Relaxed structures: ZnO/Mg0.25Zn0.75O on Cd0.0625Zn0.9375O(0001)

Each layer is strained to the substrate's lattice, and an alloy is one quasirandom cell.

Bulk Mg0.25Zn0.75O, strained in its (0001) plane (4 Mg, 16 O and 12 Zn atoms), relaxed in r2SCAN+rVV10:
32
Lattice="6.502 0 0 -3.251 5.6309 0 0 0 10.305" pbc="T T T"
O 1.623 0.932 0.664
O 4.873 0.93 0.671
O -0.003 3.732 0.683
O 3.243 3.746 0.676
Mg -0.001 1.851 1.247
Zn 3.246 1.861 1.275
Zn -1.625 4.69 1.26
Zn 1.614 4.69 1.276
O -0.004 1.888 3.215
O -1.623 4.692 3.244
O 3.245 1.876 3.262
O 1.605 4.688 3.263
Zn 1.598 0.936 3.846
Zn 4.894 0.943 3.842
Mg -0.017 3.745 3.847
Zn 3.25 3.768 3.837
O 4.884 0.945 5.825
O 1.638 0.953 5.829
O 0.021 3.767 5.811
O 3.255 3.76 5.821
Zn 0.002 1.889 6.426
Mg 3.272 1.892 6.395
Zn -1.618 4.693 6.41
Mg 1.647 4.706 6.402
O -0.003 1.877 8.416
O 3.252 1.882 8.367
O -1.627 4.689 8.398
O 1.626 4.691 8.374
Zn 1.64 0.938 8.989
Zn 4.859 0.931 8.997
Zn 0.006 3.764 9.004
Zn 3.244 3.751 9.001

A superlattice of the two layers (6 Mg, 48 O and 42 Zn atoms), relaxed in r2SCAN:
96
Lattice="6.502 0 0 -3.251 5.6309 0 0 0 30.9709" pbc="T T T"
O -0.002 3.753 0.646
O 1.622 0.939 0.666
O 4.879 0.939 0.666
O 3.251 3.756 0.666
Zn -0.001 1.884 1.275
Zn 3.25 1.878 1.263
Zn -1.622 4.691 1.27
Zn 1.62 4.69 1.268
O 3.251 1.877 3.248
O 0 1.878 3.256
O -1.625 4.693 3.253
O 1.624 4.693 3.251
Zn 1.626 0.939 3.856
Zn 4.875 0.939 3.855
Zn 0 3.755 3.857
Zn 3.25 3.754 3.854
O 1.626 0.939 5.839
O 4.876 0.939 5.839
O 0 3.755 5.841
O 3.251 3.754 5.839
Zn 0 1.877 6.444
Zn 3.251 1.878 6.444
Zn -1.626 4.693 6.444
Zn 1.626 4.693 6.444
O 0 1.878 8.428
O 3.251 1.877 8.429
O -1.625 4.693 8.429
O 1.625 4.693 8.429
Zn 1.625 0.939 9.034
Zn 4.877 0.939 9.034
Zn 0 3.754 9.034
Zn 3.251 3.755 9.032
O 1.623 0.939 11.019
O 4.878 0.939 11.018
O -0.001 3.752 11.019
O 3.251 3.755 11.015
Zn -0.001 1.877 11.632
Zn 3.251 1.878 11.618
Zn -1.626 4.692 11.622
Zn 1.625 4.692 11.621
O -0.003 1.875 13.619
O 3.25 1.877 13.6
O -1.627 4.688 13.605
O 1.623 4.689 13.604
Zn 1.631 0.934 14.208
Zn 4.867 0.932 14.211
Zn -0.001 3.758 14.218
Zn 3.248 3.751 14.211
O 1.615 0.939 16.187
O 4.878 0.936 16.191
O -0.003 3.734 16.201
O 3.244 3.747 16.193
Mg -0.004 1.862 16.773
Zn 3.247 1.862 16.794
Zn -1.626 4.693 16.779
Zn 1.616 4.692 16.793
O -0.007 1.891 18.733
O 3.244 1.872 18.778
O -1.622 4.689 18.761
O 1.605 4.686 18.778
Zn 1.596 0.935 19.363
Zn 4.891 0.94 19.363
Mg -0.014 3.746 19.356
Zn 3.249 3.764 19.355
O 1.634 0.946 21.342
O 4.872 0.934 21.343
O 0.017 3.76 21.315
O 3.243 3.75 21.337
Zn -0.005 1.882 21.933
Mg 3.261 1.883 21.908
Zn -1.623 4.684 21.916
Mg 1.635 4.696 21.918
O 0 1.876 23.919
O 3.254 1.878 23.872
O -1.623 4.687 23.902
O 1.627 4.689 23.881
Zn 1.641 0.937 24.496
Zn 4.865 0.93 24.503
Zn 3.248 3.749 24.503
Zn 0.007 3.762 24.513
O 1.619 0.939 26.478
O 4.884 0.938 26.48
O 0.001 3.735 26.495
O 3.25 3.748 26.481
Mg 0.001 1.863 27.068
Zn 3.251 1.863 27.078
Zn -1.621 4.695 27.074
Zn 1.622 4.694 27.08
O -0.001 1.896 29.031
O 3.25 1.877 29.06
O -1.616 4.69 29.06
O 1.613 4.69 29.062
Zn 3.25 3.765 29.648
Zn 1.608 0.94 29.652
Zn 4.891 0.941 29.651
Mg -0.001 3.754 29.653

A superlattice of the two layers (7 Mg, 48 O and 41 Zn atoms), relaxed in r2SCAN:
96
Lattice="6.502 0 0 -3.251 5.6309 0 0 0 30.9709" pbc="T T T"
O 3.256 1.882 0.633
O 1.63 4.698 0.638
O 0.003 1.883 0.661
O -1.622 4.696 0.659
Zn 1.636 0.946 1.258
Zn 4.874 0.94 1.262
Zn 0.01 3.763 1.262
Zn 3.25 3.754 1.26
O 1.627 0.941 3.242
O 4.877 0.94 3.245
O 0.002 3.756 3.245
O 3.251 3.755 3.244
Zn 0.001 1.878 3.846
Zn 3.252 1.878 3.848
Zn -1.625 4.694 3.846
Zn 1.627 4.694 3.848
O -0.001 1.877 5.832
O 3.25 1.877 5.834
O -1.626 4.693 5.832
O 1.625 4.692 5.834
Zn 1.624 0.938 6.439
Zn 4.876 0.938 6.438
Zn -0.001 3.754 6.438
Zn 3.251 3.754 6.438
O 1.624 0.937 8.425
O 4.876 0.937 8.424
O -0.001 3.753 8.424
O 3.25 3.754 8.424
Zn -0.001 1.877 9.031
Zn 3.25 1.876 9.029
Zn -1.627 4.691 9.032
Zn 1.624 4.691 9.031
O -0.002 1.877 11.017
O 3.25 1.876 11.014
O -1.627 4.69 11.018
O 1.623 4.69 11.017
Zn 1.625 0.938 11.619
Zn 4.874 0.937 11.622
Zn -0.001 3.753 11.629
Zn 3.249 3.752 11.624
O 1.625 0.937 13.602
O 4.87 0.935 13.607
O 3.246 3.749 13.61
O -0.002 3.752 13.616
Zn -0.003 1.868 14.211
Zn 3.247 1.873 14.22
Zn -1.633 4.694 14.21
Zn 1.626 4.693 14.219
O -0.006 1.885 16.19
O 3.245 1.872 16.206
O -1.621 4.685 16.19
O 1.607 4.682 16.204
Zn 1.606 0.928 16.796
Zn 4.884 0.932 16.795
Mg -0.012 3.747 16.784
Zn 3.249 3.762 16.787
O 0.018 3.76 18.745
O 1.635 0.945 18.776
O 4.872 0.933 18.776
O 3.243 3.751 18.771
Mg 3.262 1.884 19.34
Zn -1.624 4.684 19.349
Zn -0.005 1.882 19.366
Mg 1.634 4.696 19.352
O 3.256 1.88 21.304
O -1.622 4.689 21.335
O 1.628 4.691 21.315
O 0.001 1.878 21.354
Zn 1.643 0.939 21.927
Zn 4.865 0.932 21.937
Zn 0.009 3.764 21.947
Zn 3.249 3.751 21.937
O 1.622 0.944 23.907
O 4.883 0.941 23.914
O 0.004 3.74 23.928
O 3.25 3.752 23.914
Mg 0.002 1.866 24.492
Zn 3.252 1.868 24.515
Zn -1.62 4.699 24.5
Zn 1.624 4.698 24.517
O 0 1.897 26.452
O 3.251 1.88 26.498
O -1.616 4.693 26.482
O 1.612 4.691 26.5
Zn 1.603 0.94 27.079
Zn 4.897 0.946 27.082
Mg -0.008 3.752 27.076
Zn 3.255 3.771 27.08
O 0.021 3.77 29.035
O 4.873 0.94 29.064
O 1.639 0.952 29.059
O 3.246 3.756 29.065
Zn -0.001 1.89 29.647
Mg 3.263 1.888 29.636
Zn -1.621 4.692 29.643
Mg 1.637 4.704 29.645
